Relaxed point defects in Sr2Bi2Se5 (P-3m1)

Each is one defect in a periodic cell, named by the atoms that it adds and removes. Nearby atoms may have rearranged, and its site needn't be the most stable one. Unless it was free, the lattice is the bulk crystal's, which may come from another functional.

One interstitial N atom (Bi14NSe35Sr14, charge -3), relaxed in r2SCAN+rVV10:
64
Lattice="8.5392 7.3952 0 -2.1348 11.0927 0 0 0 16.909" pbc="T T T"
Se 8.537 7.395 -0.001
Se 2.102 11.091 0.02
Se 6.42 11.067 0.017
Se 4.279 14.82 0.013
Sr 2.138 6.162 1.745
Sr 4.282 9.836 1.823
Sr 2.112 13.56 1.824
Sr 6.417 13.583 1.818
Sr 0.007 2.422 1.876
Sr 6.443 6.193 1.876
Sr -0.043 9.879 1.88
Se 4.276 12.323 3.527
Se 0.038 4.93 3.556
Se 4.261 4.969 3.558
Se 2.112 8.591 3.558
Se 6.393 8.64 3.656
Se 0.021 12.335 3.656
Se 6.402 16.001 3.653
Bi 2.131 3.718 5.497
Bi 0.027 7.395 5.502
Bi 4.264 7.373 5.51
Bi 2.185 11.066 5.469
Bi 6.423 11.137 5.466
Bi 4.236 14.776 5.475
Bi -2.117 11.091 6.44
Se 0.014 2.856 7.044
Se 2.141 6.156 6.995
Se 0.374 9.678 7.05
Se 4.342 9.884 6.964
Se 2.149 13.504 6.963
Se 6.384 13.582 6.963
Se 6.076 5.949 7.053
N -2.106 11.079 8.453
Se 6.033 8.81 9.849
Se 0.02 4.908 9.943
Se 4.252 4.987 9.943
Se 2.061 8.606 9.941
Se 4.26 12.33 9.912
Se 0.326 12.546 9.858
Se 6.383 15.628 9.865
Bi 8.523 7.395 10.466
Bi 2.169 3.715 11.434
Bi -0.021 7.353 11.44
Bi 4.22 7.422 11.434
Bi 2.137 11.115 11.398
Bi 6.378 11.092 11.402
Bi 4.269 14.767 11.41
Se 6.38 6.154 13.249
Se 0 2.488 13.254
Se 0.008 9.848 13.251
Se 4.291 9.897 13.346
Se 6.363 13.555 13.348
Se 2.128 6.169 13.38
Se 2.138 13.518 13.352
Sr 6.445 8.61 15.026
Sr -0.043 12.294 15.032
Sr 6.393 16.066 15.029
Sr -0.015 4.906 15.087
Sr 4.29 4.93 15.083
Sr 2.121 8.655 15.085
Sr 4.264 12.325 15.16
Se 2.122 3.667 16.893
Se -0.019 7.422 16.889
Se 4.3 7.398 16.889

One interstitial N atom (Bi14NSe35Sr14, charge -1), loosely relaxed in r2SCAN+rVV10:
64
Lattice="8.5392 7.3952 0 -2.1348 11.0927 0 0 0 16.909" pbc="T T T"
Se 4.29 7.408 0.005
Sr 6.407 13.429 1.71
Sr 0.014 2.455 1.829
Sr 4.208 9.877 1.832
Sr 2.165 13.628 1.827
Sr 2.152 6.18 1.859
Sr 6.538 6.209 1.972
Sr -0.119 9.896 1.966
N 6.422 17.344 3.445
Se -0.006 4.929 3.648
Se 4.313 4.979 3.682
Se 2.096 8.62 3.682
Se 6.348 8.808 3.665
Se 4.252 12.353 3.651
Se 0.081 12.492 3.673
Se 6.383 15.524 3.82
Bi 0.02 0.077 5.324
Bi 4.302 7.416 5.593
Bi 2.14 11.109 5.583
Bi 6.442 11.155 5.638
Bi 2.102 3.735 5.668
Bi 0.049 7.353 5.671
Bi 4.196 14.743 5.661
Se 6.486 6.177 6.934
Se -0.052 9.864 6.938
Se -0.007 2.699 7.138
Se 2.282 6.189 7.149
Se 4.284 9.896 7.082
Se 2.02 13.483 7.149
Se 6.396 13.596 7.141
Se 4.269 4.947 9.809
Se -0.01 4.995 9.826
Se 6.39 8.644 9.799
Se 2.106 8.664 9.809
Se -0.039 12.341 9.812
Se 4.252 12.345 9.811
Se 6.394 16.06 9.812
Bi 2.124 3.72 11.285
Bi -0.011 7.427 11.306
Bi 4.261 7.418 11.278
Bi 8.532 7.415 11.291
Bi 2.121 11.11 11.288
Bi 6.399 11.113 11.278
Bi 4.264 14.809 11.288
Se -0.002 2.497 13.197
Se 2.144 6.194 13.215
Se 6.394 6.161 13.195
Se 0.015 9.899 13.219
Se 4.26 9.883 13.198
Se 2.131 13.597 13.207
Se 6.397 13.575 13.216
Sr 0.004 4.952 15.04
Sr 6.395 8.611 15.025
Sr 6.419 16.052 15.05
Sr 4.277 4.961 15.075
Sr 2.14 8.656 15.09
Sr 4.245 12.341 15.05
Sr -0.003 12.357 15.054
Se 0.002 0.031 16.835
Se 6.395 11.042 16.829
Se 2.129 3.734 16.883
Se -0.003 7.416 16.906
Se 2.099 11.133 16.905
Se 4.303 14.83 16.885

One interstitial N atom (Bi14NSe35Sr14, charge +1, atomic moments summing to 1.3 μB), loosely relaxed in r2SCAN+rVV10:
64
Lattice="8.5392 7.3952 0 -2.1348 11.0927 0 0 0 16.909" pbc="T T T"
Se 2.154 3.69 0.03
Se 4.254 14.777 0.034
Se 2.138 11.12 0.052
Sr 1.996 6.208 1.723
Sr 6.549 6.21 1.72
Sr 0.007 2.448 1.848
Sr -0.007 9.844 1.854
Sr 4.272 9.837 1.851
Sr 6.388 13.508 1.869
Sr 2.125 13.618 2.028
Se 4.268 5.473 3.583
Se 0.059 4.872 3.708
Se 2.127 8.599 3.692
Se 6.41 8.588 3.704
Se 4.286 12.242 3.743
Se 6.342 15.953 3.708
Se -0.061 12.241 3.76
N 4.247 3.849 4.411
Bi -0.009 7.297 5.61
Bi 2.082 10.969 5.623
Bi 6.355 18.373 5.594
Bi 2.235 3.51 5.695
Bi 4.275 7.475 5.729
Bi 6.47 11.055 5.65
Bi 4.113 14.59 5.679
Se -0.013 2.334 7.141
Se 2.194 6.083 7.066
Se 6.315 6.065 7.061
Se -0.021 9.766 7.1
Se 4.292 9.941 7.182
Se 6.502 13.449 7.154
Se 2.108 13.356 7.254
Se 0.017 4.922 9.789
Se 4.268 4.908 9.805
Se 2.129 8.604 9.793
Se 6.402 8.604 9.799
Se -0.012 12.307 9.811
Se 4.281 12.295 9.8
Se 6.4 16.007 9.79
Bi 2.148 3.683 11.283
Bi 0.007 7.381 11.283
Bi 4.268 7.382 11.286
Bi 2.135 11.065 11.282
Bi 6.428 11.07 11.279
Bi 4.285 14.777 11.274
Bi 6.406 18.469 11.281
Se 0.018 2.449 13.184
Se 6.393 6.147 13.184
Se 2.141 6.163 13.203
Se 0.013 9.86 13.191
Se 4.278 9.857 13.192
Se 6.406 13.535 13.19
Se 2.165 13.551 13.185
Sr 0.001 4.907 15.04
Sr 6.411 8.622 15.029
Sr 0.047 12.335 15.048
Sr 6.386 16.012 15.011
Sr 4.271 4.913 15.062
Sr 2.136 8.647 15.059
Sr 4.274 12.316 15.081
Se -2.077 11.113 16.844
Se -0.065 7.409 16.859
Se 4.271 7.382 16.902
Se 6.418 11.065 16.905

One interstitial N atom (Bi14NSe35Sr14, charge +3), relaxed in r2SCAN+rVV10:
64
Lattice="8.5392 7.3952 0 -2.1348 11.0927 0 0 0 16.909" pbc="T T T"
Se -0.011 7.396 0.006
Se 6.375 11.097 0.017
Sr 2.093 13.582 1.849
Sr -0.012 2.479 1.856
Sr 2.131 6.19 1.871
Sr 6.392 6.157 1.855
Sr -0.01 9.87 1.881
Sr 4.229 9.858 1.856
Sr 6.379 13.572 1.852
Se 4.255 4.943 3.74
Se -0.011 4.973 3.745
Se 6.372 8.638 3.704
Se -0.014 12.344 3.727
Se 4.216 12.325 3.746
Se 6.386 16.018 3.723
Se 2.108 8.645 3.759
Bi 8.415 7.467 5.538
Bi 2.168 3.652 5.633
Bi -0.041 7.166 5.586
Bi 4.197 7.403 5.604
Bi 2.325 11.257 5.582
Bi 4.281 14.902 5.62
Bi 6.419 11.066 5.684
Se 0.003 2.459 7.121
Se 2.122 6.126 7.106
Se 6.376 6.197 7.104
Se -0.058 9.899 7.056
Se 4.29 9.893 7.117
Se 6.382 13.525 7.128
Se 2.183 13.604 7.13
N -1.007 10.442 8.628
Se -0.11 11.823 9.606
Se 6.729 16.381 9.576
Se 4.174 4.961 9.8
Se -0.079 5.061 9.769
Se 2.176 8.586 9.75
Se 6.414 8.646 9.815
Se 4.179 12.299 9.792
Bi 1.985 4.003 11.275
Bi 4.36 7.431 11.268
Bi 0.023 7.514 11.255
Bi 2.146 10.907 11.267
Bi 6.346 11.168 11.29
Bi 3.987 14.632 11.348
Bi 8.397 7.492 11.511
Se 2.098 6.08 13.117
Se 2.162 13.602 13.1
Se 6.368 13.585 13.135
Se -0.013 2.494 13.177
Se 6.394 6.151 13.186
Se 4.256 9.84 13.176
Se 0.013 9.874 13.218
Sr -0.063 4.938 15.089
Sr 4.265 4.933 15.099
Sr 2.12 8.638 15.103
Sr 6.385 8.634 15.096
Sr -0.016 12.341 15.089
Sr 4.273 12.325 15.062
Sr 6.403 16.015 15.079
Se 2.107 3.724 16.891
Se 4.251 7.393 16.9
Se 8.534 7.406 16.906
Se 2.122 11.112 16.893
Se 4.253 14.784 16.9

One interstitial N atom (Bi14NSe35Sr14, charge -2, atomic moments summing to 0.7 μB), relaxed in r2SCAN+rVV10:
64
Lattice="8.5392 7.3952 0 -2.1348 11.0927 0 0 0 16.909" pbc="T T T"
Se 8.538 7.395 -0.001
Se 2.112 11.093 0.013
Se 6.421 11.072 0.008
Se 4.274 14.817 0.01
Sr 2.134 6.147 1.77
Sr 4.292 9.831 1.828
Sr 2.122 13.545 1.838
Sr 6.416 13.57 1.831
Sr 0.007 2.416 1.874
Sr 6.438 6.177 1.878
Sr -0.031 9.867 1.88
Se 0.026 4.893 3.597
Se 4.264 4.944 3.602
Se 2.133 8.58 3.591
Se 4.293 12.295 3.585
Se 6.401 8.616 3.691
Se 0.017 12.315 3.684
Se 6.409 15.994 3.68
Bi 2.164 3.678 5.532
Bi 0.031 7.345 5.513
Bi 4.269 7.362 5.538
Bi 2.176 11.051 5.49
Bi 6.417 11.078 5.515
Bi 4.273 14.75 5.502
Bi -2.115 11.063 6.338
Se 2.149 6.127 7.023
Se 0.322 9.658 7.048
Se 4.315 9.856 7.004
Se 2.168 13.493 6.995
Se 6.405 13.545 7.001
Se 0.043 2.74 7.113
Se 6.15 5.945 7.091
N -2.101 11.081 8.461
Se 6.087 8.823 9.849
Se 0.247 12.551 9.821
Se 6.354 15.749 9.796
Se -0.001 4.945 9.905
Se 4.233 4.995 9.912
Se 2.088 8.634 9.901
Se 4.253 12.361 9.88
Bi 8.516 7.424 10.582
Bi 2.131 3.742 11.408
Bi -0.015 7.412 11.391
Bi 4.227 7.437 11.413
Bi 2.133 11.128 11.367
Bi 6.373 11.141 11.388
Bi 4.236 14.807 11.373
Se -0.011 2.494 13.227
Se 6.383 6.173 13.221
Se 0.002 9.872 13.216
Se 2.11 6.199 13.323
Se 4.272 9.908 13.312
Se 2.137 13.544 13.305
Se 6.375 13.592 13.306
Sr 6.432 8.62 15.027
Sr -0.037 12.311 15.028
Sr 6.394 16.072 15.031
Sr -0.014 4.919 15.074
Sr 4.279 4.944 15.068
Sr 2.112 8.659 15.079
Sr 4.268 12.339 15.134
Se 2.128 3.67 16.894
Se -0.019 7.416 16.897
Se 4.291 7.397 16.894

One interstitial N atom (Bi14NSe35Sr14, atomic moments summing to 0.7 μB), loosely relaxed in r2SCAN+rVV10:
64
Lattice="8.5392 7.3952 0 -2.1348 11.0927 0 0 0 16.909" pbc="T T T"
Sr 0.073 2.448 1.743
Sr 2.122 6.182 1.8
Sr 6.393 6.153 1.809
Sr -0.013 9.92 1.796
Sr 4.297 9.868 1.809
Sr 2.069 13.547 1.767
Sr 6.401 13.557 1.835
N -0.002 12.332 2.414
Se 0.042 4.894 3.675
Se 4.227 4.907 3.678
Se 6.475 8.615 3.667
Se 2.137 8.666 3.672
Se 4.225 12.305 3.681
Se 6.397 16.059 3.681
Se -0.014 12.329 4.208
Bi 0.007 7.431 5.594
Bi 4.27 7.386 5.596
Bi 6.498 11.077 5.574
Bi 4.258 14.736 5.586
Bi 2.18 3.813 5.703
Bi 2.274 10.991 5.721
Bi 6.294 18.372 5.72
Se 0.018 2.456 7.097
Se 6.288 6.066 7.146
Se 2.144 6.33 7.141
Se 0.013 9.823 7.121
Se 4.408 9.806 7.135
Se 2.187 13.532 7.11
Se 6.427 13.545 7.053
Se -0.011 4.944 9.77
Se 4.225 4.934 9.778
Se 6.393 8.626 9.771
Se 2.115 8.659 9.787
Se -0.016 12.334 9.772
Se 4.253 12.329 9.776
Se 6.383 16.037 9.771
Bi -0.013 7.405 11.246
Bi 4.253 7.402 11.249
Bi 6.397 11.093 11.245
Bi 4.252 14.797 11.243
Bi 2.114 3.695 11.259
Bi 8.533 7.397 11.255
Bi 2.121 11.105 11.266
Se 2.133 6.178 13.15
Se 6.4 6.178 13.149
Se 6.394 13.564 13.147
Se -0.008 2.468 13.162
Se -0.006 9.866 13.167
Se 4.26 9.868 13.159
Se 2.138 13.573 13.169
Sr -0.01 4.945 14.994
Sr 4.28 4.947 15.001
Sr 2.124 8.622 15.014
Sr 6.393 8.642 15.004
Sr -0.004 12.33 15.013
Sr 4.276 12.328 15.013
Sr 6.394 16.018 15.004
Se 2.137 3.765 16.788
Se 8.492 7.373 16.809
Se 2.168 11.073 16.824
Se -0.021 7.395 16.866
Se 4.27 7.403 16.876
Se 6.418 11.108 16.866
Se 4.269 14.788 16.869

One interstitial N atom (Bi32NSe80Sr32, charge +2, atomic moments summing to 0.6 μB), loosely relaxed in r2SCAN+rVV10:
145
Lattice="0 0 16.909 17.0784 0 0 8.5392 14.7903 0" pbc="T T T"
Se 4.256 0.001 0.012
Se 12.785 0.004 0.004
Se 6.395 3.688 0.001
Se 10.653 3.7 0.005
Se 14.922 3.704 0.004
Se 8.538 7.393 0.001
Se 12.798 7.402 0.005
Se 10.661 11.09 0.011
Se 14.94 11.085 0.003
Se 17.056 14.784 0.006
Se 25.606 14.787 0.003
Sr 4.24 2.47 1.849
Sr 8.522 2.458 1.848
Sr 17.072 2.467 1.849
Sr 6.394 6.16 1.845
Sr 10.666 6.167 1.848
Sr 19.213 6.161 1.846
Sr 21.342 9.847 1.845
Sr 8.513 9.868 1.847
Sr 23.47 13.548 1.847
Sr 12.791 2.467 1.852
Sr 14.941 6.169 1.852
Sr 12.805 9.875 1.858
Sr 17.07 9.856 1.855
Sr 14.919 13.538 1.858
Sr 19.197 13.545 1.851
Sr 10.661 13.555 1.875
Se 2.123 1.234 3.714
Se 6.355 1.214 3.73
Se 10.653 1.225 3.683
Se 14.933 1.228 3.693
Se 4.263 4.929 3.698
Se 8.535 4.924 3.682
Se 12.799 4.935 3.687
Se 17.079 4.932 3.696
Se 6.393 8.617 3.698
Se 14.932 8.628 3.704
Se 19.207 8.621 3.701
Se 10.655 8.661 3.73
Se 8.521 12.315 3.712
Se 12.791 12.323 3.733
Se 17.059 12.315 3.702
Se 21.337 12.31 3.694
Bi 4.416 0.107 5.59
Bi 16.98 0.052 5.568
Bi 6.422 3.745 5.63
Bi 10.674 3.692 5.616
Bi 14.934 3.712 5.614
Bi 19.198 3.712 5.591
Bi 8.502 7.349 5.632
Bi 12.831 7.345 5.637
Bi 17.08 7.404 5.61
Bi 21.324 7.405 5.602
Bi 10.652 10.901 5.589
Bi 14.935 11.09 5.595
Bi 19.203 11.078 5.607
Bi 23.457 11.093 5.59
Bi 17.128 14.787 5.633
Bi 21.326 14.784 5.611
Se 4.294 2.505 7.093
Se 8.545 2.469 7.099
Se 12.806 2.46 7.088
Se 17.057 2.482 7.082
Se 10.666 6.144 7.1
Se 6.386 6.165 7.123
Se 14.947 6.151 7.113
Se 19.203 6.17 7.086
Se 8.51 9.81 7.093
Se 12.801 9.814 7.094
Se 17.073 9.858 7.086
Se 21.332 9.858 7.086
Se 19.216 13.549 7.108
Se 10.613 13.583 7.077
Se 14.974 13.575 7.088
Se 23.448 13.557 7.081
N 9.657 14.136 8.707
Se 2.032 0.869 9.712
Se 8.801 12.589 9.704
Se 6.39 1.22 9.812
Se 10.648 1.241 9.806
Se 4.239 4.942 9.791
Se 8.524 4.928 9.816
Se 12.781 4.932 9.805
Se 17.044 4.964 9.807
Se 6.364 8.628 9.791
Se 10.665 8.631 9.812
Se 14.915 8.636 9.792
Se 19.179 8.633 9.792
Se 12.849 12.297 9.808
Se 17.048 12.332 9.794
Se 21.292 12.321 9.809
Se 14.921 1.24 9.858
Bi 4.261 7.38 11.22
Bi 8.523 0.012 11.296
Bi 12.754 0.022 11.3
Bi 6.395 3.675 11.308
Bi 10.642 3.705 11.286
Bi 14.886 3.719 11.302
Bi 19.176 3.84 11.292
Bi 8.538 7.391 11.307
Bi 12.779 7.387 11.293
Bi 17.013 7.431 11.257
Bi 23.319 11.022 11.302
Bi 10.744 11.088 11.308
Bi 14.954 11.073 11.309
Bi 19.138 11.112 11.252
Bi 12.837 14.719 11.311
Bi 16.961 0.06 11.484
Se 19.202 6.07 13.141
Se 21.421 9.901 13.145
Se 4.246 2.457 13.177
Se 8.51 2.471 13.195
Se 12.795 2.466 13.21
Se 17.072 2.493 13.22
Se 6.384 6.166 13.191
Se 10.649 6.178 13.195
Se 14.926 6.174 13.212
Se 17.093 9.844 13.224
Se 8.528 9.875 13.178
Se 12.804 9.873 13.208
Se 14.929 13.546 13.208
Se 23.448 13.542 13.217
Se 10.673 13.555 13.235
Se 19.191 13.557 13.213
Sr 19.221 8.613 15.047
Sr 2.13 1.232 15.068
Sr 6.38 1.225 15.056
Sr 10.648 1.234 15.06
Sr 14.927 1.235 15.078
Sr 4.275 4.902 15.05
Sr 8.521 4.932 15.054
Sr 12.787 4.938 15.06
Sr 17.046 4.929 15.075
Sr 6.428 8.621 15.052
Sr 10.661 8.64 15.056
Sr 14.931 8.628 15.065
Sr 8.531 12.317 15.066
Sr 12.797 12.325 15.083
Sr 17.065 12.323 15.066
Sr 21.327 12.342 15.075
Se 19.199 3.707 16.901
Se 17.091 7.403 16.889
Se 21.342 7.389 16.872
Se 19.208 11.066 16.889
Se 23.461 11.086 16.898
